Relaxed structures from a DFT study of CH3 adsorbed on Al/Ni-terminated NiAl(110) precovered with 8.5 CH3 per nm²

They can include metastable forms and reference structures, such as a clean host or a free molecule. Learned potentials proposed many of the starting structures, and made any amorphous part.

A slab (Al32C9H27Ni32), relaxed in rev-vdW-DF2 with the first 32 atoms held:
100
Lattice="9.9787 0 0 -3.3262 9.408 0 0 0 22.5" pbc="T T F"
Ni 0 0 6
Al 2.495 0 6
Ni 4.989 0 6
Al 7.484 0 6
Al -0.832 2.352 6
Ni 1.663 2.352 6
Al 4.158 2.352 6
Ni 6.652 2.352 6
Ni -1.663 4.704 6
Al 0.832 4.704 6
Ni 3.326 4.704 6
Al 5.821 4.704 6
Al -2.495 7.056 6
Ni 0 7.056 6
Al 2.495 7.056 6
Ni 4.989 7.056 6
Al 0.832 1.176 8.037
Ni 3.326 1.176 8.037
Al 5.821 1.176 8.037
Ni 8.316 1.176 8.037
Ni 0 3.528 8.037
Al 2.495 3.528 8.037
Ni 4.989 3.528 8.037
Al 7.484 3.528 8.037
Al -0.832 5.88 8.037
Ni 1.663 5.88 8.037
Al 4.158 5.88 8.037
Ni 6.653 5.88 8.037
Ni -1.663 8.232 8.037
Al 0.832 8.232 8.037
Ni 3.326 8.232 8.037
Al 5.821 8.232 8.037
Al 4.156 2.348 9.939
Al 0.844 4.686 9.938
Ni 4.984 0.001 10.024
Ni 6.67 2.391 10.035
Al 5.815 4.716 10.04
Ni 0.036 7.055 10.014
Al 2.52 7.059 10.039
Al -0.816 2.321 10.067
Ni 1.642 2.297 10.106
Ni 3.367 4.738 10.104
Ni 8.321 4.674 10.062
Al 7.443 7.072 10.061
Al -0.863 9.395 10.085
Al 4.198 9.393 10.098
Ni 4.984 7.057 10.346
Ni 6.641 9.395 10.406
Ni 3.4 1.281 11.905
Ni 4.901 3.433 11.884
Ni 0.011 3.672 11.909
Ni 1.565 5.814 11.861
Al 5.877 1.179 11.964
Al 2.445 3.551 11.983
Ni 6.616 5.784 11.978
Al -0.876 5.97 11.979
Ni -1.64 8.176 12.037
Ni 3.223 8.207 12.003
Ni 8.306 1.316 12.079
Al 0.808 8.266 12.086
Al 7.496 3.541 12.201
Al 0.885 1.191 12.42
Al 4.109 5.824 12.406
Al 5.765 8.234 12.476
C 4.684 1.963 13.578
C 1.167 4.395 13.583
C 1.966 8.198 13.841
H 3.729 1.522 13.93
C 7.066 4.74 13.874
H 6.764 5.809 13.926
C -1.089 7.357 13.871
H 3.075 8.285 13.945
C 7.987 1.879 14.021
H 4.714 2.996 13.971
H 0.204 3.973 13.952
H 1.221 5.432 13.961
H 5.461 1.421 14.148
H 1.936 3.854 14.161
H -0.736 6.341 14.157
H 8.023 0.865 14.434
C 1.309 1.282 14.424
H 7.074 2.335 14.42
H 6.299 4.208 14.448
H 8.013 4.677 14.431
C 3.953 5.51 14.428
H 1.71 7.272 14.368
H -2.048 7.467 14.384
H -0.369 8.018 14.366
H 1.559 9.034 14.428
H 8.82 2.444 14.456
C 5.703 8.188 14.517
H 2.047 2.047 14.701
H 3.727 4.468 14.698
H 1.717 0.318 14.754
H 4.887 5.764 14.937
H 3.169 6.127 14.886
H 6.123 7.269 14.948
H 4.681 8.261 14.916
H 6.281 9.023 14.93
H 0.414 1.487 15.028

A slab (Al32C9H27Ni32), relaxed in rev-vdW-DF2 with the first 32 atoms held:
100
Lattice="9.9787 0 0 -3.3262 9.408 0 0 0 22.5" pbc="T T F"
Ni 0 0 6
Al 2.495 0 6
Ni 4.989 0 6
Al 7.484 0 6
Al -0.832 2.352 6
Ni 1.663 2.352 6
Al 4.158 2.352 6
Ni 6.652 2.352 6
Ni -1.663 4.704 6
Al 0.832 4.704 6
Ni 3.326 4.704 6
Al 5.821 4.704 6
Al -2.495 7.056 6
Ni 0 7.056 6
Al 2.495 7.056 6
Ni 4.989 7.056 6
Al 0.832 1.176 8.037
Ni 3.326 1.176 8.037
Al 5.821 1.176 8.037
Ni 8.316 1.176 8.037
Ni 0 3.528 8.037
Al 2.495 3.528 8.037
Ni 4.989 3.528 8.037
Al 7.484 3.528 8.037
Al -0.832 5.88 8.037
Ni 1.663 5.88 8.037
Al 4.158 5.88 8.037
Ni 6.653 5.88 8.037
Ni -1.663 8.232 8.037
Al 0.832 8.232 8.037
Ni 3.326 8.232 8.037
Al 5.821 8.232 8.037
Al 4.153 2.351 9.939
Al 0.841 4.689 9.937
Ni 4.979 0.004 10.024
Ni 6.667 2.396 10.036
Al 5.812 4.719 10.04
Ni 0.031 7.058 10.015
Al 2.516 7.062 10.039
Al -0.819 2.325 10.067
Ni 1.638 2.301 10.106
Ni 3.363 4.741 10.104
Ni 8.316 4.676 10.063
Al 7.439 7.075 10.061
Al -0.867 9.398 10.084
Al 4.194 9.397 10.099
Ni 4.98 7.06 10.346
Ni 6.636 9.399 10.406
Ni 3.393 1.286 11.904
Ni 4.896 3.438 11.884
Ni 0.006 3.679 11.908
Ni 1.559 5.819 11.861
Al 5.871 1.183 11.963
Al 2.44 3.556 11.982
Ni 6.61 5.789 11.979
Al -0.883 5.975 11.981
Ni -1.646 8.181 12.037
Ni 3.217 8.212 12.004
Ni 8.302 1.325 12.078
Al 0.801 8.271 12.086
Al 7.49 3.546 12.209
Al 0.881 1.196 12.419
Al 4.103 5.829 12.408
Al 5.759 8.24 12.475
C 4.676 1.968 13.577
C 1.162 4.402 13.583
C 1.955 8.201 13.842
H 3.72 1.527 13.928
C 7.058 4.757 13.876
H 6.748 5.823 13.927
C -1.099 7.372 13.875
H 3.065 8.286 13.945
C 7.986 1.912 14.017
H 4.707 3 13.973
H 0.201 3.981 13.954
H 1.218 5.438 13.961
H 5.451 1.423 14.148
H 1.932 3.86 14.159
H -0.731 6.361 14.161
H 8.06 0.896 14.421
C 1.296 1.295 14.425
H 7.06 2.332 14.425
H 8.006 4.701 14.434
C 3.946 5.517 14.43
H 1.697 7.276 14.369
H -2.059 7.469 14.388
H -0.387 8.044 14.368
H 1.55 9.038 14.429
H 8.803 2.5 14.453
H 6.296 4.219 14.451
C 5.691 8.204 14.516
H 2.04 2.054 14.702
H 3.724 4.475 14.7
H 1.693 0.328 14.762
H 4.879 5.774 14.939
H 3.16 6.132 14.887
H 4.669 8.291 14.913
H 6.278 9.033 14.928
H 0.399 1.511 15.022
H 6.099 7.282 14.951

A slab (Al32C9H27Ni32), relaxed in rev-vdW-DF2 with the first 32 atoms held:
100
Lattice="9.9787 0 0 -3.3262 9.408 0 0 0 22.5" pbc="T T F"
Ni 0 0 6
Al 2.495 0 6
Ni 4.989 0 6
Al 7.484 0 6
Al -0.832 2.352 6
Ni 1.663 2.352 6
Al 4.158 2.352 6
Ni 6.652 2.352 6
Ni -1.663 4.704 6
Al 0.832 4.704 6
Ni 3.326 4.704 6
Al 5.821 4.704 6
Al -2.495 7.056 6
Ni 0 7.056 6
Al 2.495 7.056 6
Ni 4.989 7.056 6
Al 0.832 1.176 8.037
Ni 3.326 1.176 8.037
Al 5.821 1.176 8.037
Ni 8.316 1.176 8.037
Ni 0 3.528 8.037
Al 2.495 3.528 8.037
Ni 4.989 3.528 8.037
Al 7.484 3.528 8.037
Al -0.832 5.88 8.037
Ni 1.663 5.88 8.037
Al 4.158 5.88 8.037
Ni 6.653 5.88 8.037
Ni -1.663 8.232 8.037
Al 0.832 8.232 8.037
Ni 3.326 8.232 8.037
Al 5.821 8.232 8.037
Al 5.811 4.697 9.941
Al 2.502 7.043 9.941
Al 7.503 0.005 10.033
Ni 6.654 2.361 10.01
Ni -1.651 4.741 10.034
Al 7.475 7.062 10.029
Ni 1.677 9.395 10.043
Al 2.456 0.018 10.081
Al -0.796 2.338 10.089
Al 4.128 2.343 10.066
Al 0.84 4.686 10.071
Ni 3.298 4.656 10.103
Ni 0.013 7.058 10.086
Ni 5.027 7.085 10.096
Ni 9.966 0 10.332
Ni 1.641 2.355 10.366
Ni 5.039 3.618 11.905
Ni 6.54 5.782 11.88
Ni 1.671 6.031 11.915
Ni 3.245 8.166 11.852
Ni 3.352 1.199 12.012
Al 5.833 1.214 12.049
Ni 8.22 1.157 11.998
Al 7.53 3.536 11.969
Al 4.1 5.907 11.983
Ni -1.741 8.121 11.964
Ni -0.025 3.645 12.078
Al 0.784 8.341 12.081
Al -0.82 5.879 12.156
Al 2.521 3.569 12.425
Al 5.756 8.186 12.418
Al 0.784 1.178 12.455
C 6.305 4.289 13.575
C 2.812 6.782 13.581
C 3.937 0.079 13.847
C 7.002 1.169 13.836
C -1.345 6.969 13.84
H 3.36 1.035 13.93
H 5.346 3.834 13.904
H 1.853 6.342 13.947
H -1.669 8.034 13.887
H 8.074 1.423 14.003
C -0.348 4.116 14.036
H 6.309 5.316 13.977
H 2.829 7.821 13.955
H 7.072 3.75 14.16
H 3.59 6.264 14.168
H 6.847 0.216 14.346
H 4.888 0.261 14.356
H 6.439 1.937 14.387
C 2.97 3.673 14.434
H -1.27 4.57 14.412
H -2.12 6.427 14.39
H -0.41 6.913 14.42
C 5.615 7.866 14.442
C 0.821 1.074 14.491
H -0.29 3.116 14.479
H 0.47 4.715 14.456
H 0.028 8.812 14.485
H 3.66 4.487 14.696
H 5.44 6.813 14.71
H 3.448 2.746 14.783
H 1.35 0.192 14.871
H -0.189 1.047 14.926
H 1.338 1.947 14.903
H 4.801 8.438 14.905
H 2.069 3.826 15.045
H 6.534 8.166 14.953

A slab (Al32C9H27Ni32), relaxed in rev-vdW-DF2 with the first 32 atoms held:
100
Lattice="9.9787 0 0 -3.3262 9.408 0 0 0 22.5" pbc="T T F"
Ni 0 0 6
Al 2.495 0 6
Ni 4.989 0 6
Al 7.484 0 6
Al -0.832 2.352 6
Ni 1.663 2.352 6
Al 4.158 2.352 6
Ni 6.652 2.352 6
Ni -1.663 4.704 6
Al 0.832 4.704 6
Ni 3.326 4.704 6
Al 5.821 4.704 6
Al -2.495 7.056 6
Ni 0 7.056 6
Al 2.495 7.056 6
Ni 4.989 7.056 6
Al 0.832 1.176 8.037
Ni 3.326 1.176 8.037
Al 5.821 1.176 8.037
Ni 8.316 1.176 8.037
Ni 0 3.528 8.037
Al 2.495 3.528 8.037
Ni 4.989 3.528 8.037
Al 7.484 3.528 8.037
Al -0.832 5.88 8.037
Ni 1.663 5.88 8.037
Al 4.158 5.88 8.037
Ni 6.653 5.88 8.037
Ni -1.663 8.232 8.037
Al 0.832 8.232 8.037
Ni 3.326 8.232 8.037
Al 5.821 8.232 8.037
Al 7.48 7.053 9.94
Al 4.168 9.392 9.937
Al 2.487 0.014 10.04
Al -0.809 2.357 10.039
Ni 6.685 2.353 10.015
Ni 8.306 4.707 10.024
Ni 0.015 7.098 10.036
Ni 0.038 0.036 10.104
Al 4.114 2.369 10.06
Al 0.869 4.691 10.099
Al 5.786 4.692 10.085
Al 2.508 7.027 10.067
Ni 4.965 7.003 10.106
Ni 1.665 9.38 10.063
Ni 1.655 2.355 10.346
Ni 3.311 4.693 10.406
Ni 8.213 1.113 11.861
Ni 6.721 5.988 11.904
Ni -1.755 8.14 11.884
Ni 3.334 8.381 11.908
Ni 3.285 1.084 11.978
Al 5.771 1.269 11.98
Ni -0.108 3.506 12.004
Ni 5.007 3.474 12.037
Al -0.779 5.886 11.965
Al 5.768 8.258 11.982
Al 7.455 3.565 12.086
Ni 1.649 6.025 12.079
Al 0.84 8.247 12.205
Al 0.779 1.123 12.407
Al 4.207 5.899 12.42
Al 2.434 3.534 12.477
C -1.976 6.669 13.578
C 4.489 9.101 13.582
C 8.609 3.494 13.842
C 3.735 0.043 13.874
H 3.424 1.109 13.922
C 5.555 2.661 13.873
H -0.26 3.579 13.945
H 7.046 6.227 13.926
H 7.872 0.729 13.963
C 1.334 6.601 14.021
H -1.947 7.7 13.974
H 3.526 8.681 13.952
H -1.202 6.124 14.149
H 5.924 1.65 14.159
H 5.257 8.558 14.159
C 0.621 0.808 14.428
H 8.352 2.569 14.369
H 4.595 2.757 14.387
H 6.267 3.333 14.368
H 8.205 4.33 14.43
H 1.406 5.587 14.429
C 4.625 5.994 14.425
H 0.41 7.027 14.425
H -0.354 8.915 14.449
H 1.356 9.399 14.432
C 2.368 3.491 14.518
H 2.154 7.189 14.453
H 5.368 6.753 14.703
H -2.936 9.175 14.697
H 5.023 5.027 14.76
H 1.556 1.056 14.939
H -0.16 1.428 14.888
H 1.346 3.58 14.915
H 2.956 4.318 14.931
H 2.774 2.567 14.951
H 3.727 6.209 15.023

A slab (Al32C9H27Ni32), relaxed in rev-vdW-DF2 with the first 32 atoms held:
100
Lattice="9.9787 0 0 -3.3262 9.408 0 0 0 22.5" pbc="T T F"
Ni 0 0 6
Al 2.495 0 6
Ni 4.989 0 6
Al 7.484 0 6
Al -0.832 2.352 6
Ni 1.663 2.352 6
Al 4.158 2.352 6
Ni 6.652 2.352 6
Ni -1.663 4.704 6
Al 0.832 4.704 6
Ni 3.326 4.704 6
Al 5.821 4.704 6
Al -2.495 7.056 6
Ni 0 7.056 6
Al 2.495 7.056 6
Ni 4.989 7.056 6
Al 0.832 1.176 8.037
Ni 3.326 1.176 8.037
Al 5.821 1.176 8.037
Ni 8.316 1.176 8.037
Ni 0 3.528 8.037
Al 2.495 3.528 8.037
Ni 4.989 3.528 8.037
Al 7.484 3.528 8.037
Al -0.832 5.88 8.037
Ni 1.663 5.88 8.037
Al 4.158 5.88 8.037
Ni 6.653 5.88 8.037
Ni -1.663 8.232 8.037
Al 0.832 8.232 8.037
Ni 3.326 8.232 8.037
Al 5.821 8.232 8.037
Al 9.143 2.35 9.939
Al 5.831 4.688 9.937
Ni 9.969 0.003 10.024
Ni 1.678 2.395 10.036
Al 0.823 4.719 10.04
Al -2.472 7.061 10.039
Ni 5.021 7.057 10.015
Al 4.171 2.324 10.067
Ni 6.628 2.3 10.106
Ni -1.626 4.741 10.104
Ni 3.328 4.676 10.063
Al 2.45 7.074 10.061
Al -0.795 9.395 10.099
Al 4.122 9.397 10.085
Ni -0.009 7.06 10.347
Ni 1.647 9.397 10.407
Ni 8.383 1.285 11.904
Ni -0.092 3.437 11.884
Ni 4.997 3.677 11.908
Ni 6.549 5.818 11.861
Al 0.883 1.182 11.963
Al 7.431 3.554 11.982
Ni 1.622 5.788 11.979
Al 4.108 5.974 11.981
Ni -1.772 8.21 12.004
Ni 3.344 8.179 12.038
Ni 3.313 1.321 12.079
Al 5.791 8.27 12.086
Al 2.503 3.544 12.206
Al 5.871 1.194 12.42
Al -0.885 5.828 12.408
Al 0.77 8.239 12.477
C -0.312 1.965 13.577
C 6.152 4.398 13.583
C 6.945 8.198 13.842
H 8.71 1.524 13.926
C 2.07 4.749 13.875
H 1.763 5.816 13.925
C 3.892 7.366 13.874
H -1.924 8.286 13.945
C 2.995 1.898 14.02
H -0.282 2.997 13.973
H 5.19 3.977 13.953
H 6.208 5.435 13.962
H 0.462 1.42 14.148
H 6.921 3.856 14.16
H 4.259 6.355 14.16
H 3.058 0.884 14.429
C 6.288 1.291 14.426
H 2.072 2.33 14.422
H 1.306 4.214 14.45
H 3.018 4.693 14.434
C -1.042 5.513 14.43
H 6.689 7.273 14.369
H 2.933 7.463 14.388
H 4.604 8.037 14.368
H 6.539 9.034 14.429
H 3.817 2.481 14.454
C 0.705 8.197 14.519
H 7.03 2.052 14.704
H -1.268 4.472 14.699
H 6.688 0.325 14.761
H -0.108 5.766 14.939
H -1.825 6.131 14.889
H -0.318 8.282 14.916
H 1.289 9.026 14.931
H 5.391 1.503 15.024
H 1.114 7.274 14.951

A slab (Al32C8H24Ni32), relaxed in rev-vdW-DF2 with the first 32 atoms held:
96
Lattice="9.9787 0 0 -3.3262 9.408 0 0 0 22.5" pbc="T T F"
Ni 0 0 6
Al 2.495 0 6
Ni 4.989 0 6
Al 7.484 0 6
Al -0.832 2.352 6
Ni 1.663 2.352 6
Al 4.158 2.352 6
Ni 6.652 2.352 6
Ni -1.663 4.704 6
Al 0.832 4.704 6
Ni 3.326 4.704 6
Al 5.821 4.704 6
Al -2.495 7.056 6
Ni 0 7.056 6
Al 2.495 7.056 6
Ni 4.989 7.056 6
Al 0.832 1.176 8.037
Ni 3.326 1.176 8.037
Al 5.821 1.176 8.037
Ni 8.316 1.176 8.037
Ni 0 3.528 8.037
Al 2.495 3.528 8.037
Ni 4.989 3.528 8.037
Al 7.484 3.528 8.037
Al -0.832 5.88 8.037
Ni 1.663 5.88 8.037
Al 4.158 5.88 8.037
Ni 6.653 5.88 8.037
Ni -1.663 8.232 8.037
Al 0.832 8.232 8.037
Ni 3.326 8.232 8.037
Al 5.821 8.232 8.037
Al 4.172 2.342 9.963
Al 0.846 4.694 9.963
Al -2.481 7.046 9.963
Al 4.172 9.398 9.963
Ni 0.034 0.012 10.096
Al -0.817 2.342 10.106
Ni 1.663 2.316 10.097
Ni 6.686 2.364 10.096
Ni 3.36 4.716 10.096
Al 5.835 4.694 10.106
Ni 8.315 4.668 10.096
Al 2.509 7.046 10.106
Ni 4.989 7.02 10.096
Ni 0.034 7.068 10.096
Al -0.817 9.398 10.106
Ni 1.663 9.372 10.096
Ni 8.223 1.107 11.941
Ni 3.361 1.286 11.941
Ni 4.898 3.459 11.941
Ni 0.035 3.638 11.941
Ni 1.571 5.811 11.941
Ni 6.687 5.99 11.941
Ni -1.755 8.163 11.941
Ni 3.361 8.342 11.941
Al 5.789 1.199 12.008
Al 2.463 3.551 12.009
Al -0.863 5.903 12.008
Al 5.789 8.255 12.008
Al 0.837 1.172 12.308
Al 7.489 3.524 12.308
Al 4.163 5.876 12.308
Al 0.837 8.228 12.308
C 4.648 2.006 13.655
C 1.321 4.357 13.655
C -2.005 6.71 13.655
C 4.648 9.06 13.655
H 8.038 0.698 14.017
H 3.681 1.597 14.013
H 4.711 3.053 14.014
H 0.355 3.948 14.013
H 1.384 5.405 14.014
H 7.007 6.3 14.013
H -1.942 7.757 14.014
H 3.681 8.649 14.013
H 5.418 1.46 14.237
H 2.092 3.812 14.238
H -1.234 6.164 14.237
H 5.418 8.513 14.236
C 0.82 1.183 14.359
C 7.474 3.536 14.358
C 4.147 5.887 14.358
C 0.821 8.24 14.358
H -0.022 8.831 14.75
H 0.724 0.168 14.774
H 1.747 1.607 14.775
H -0.019 1.78 14.75
H 7.387 2.52 14.774
H 8.399 3.967 14.773
H 6.631 4.126 14.751
H 4.048 4.872 14.773
H 5.075 6.309 14.775
H 3.309 6.485 14.75
H 0.733 7.225 14.774
H 1.745 8.672 14.774
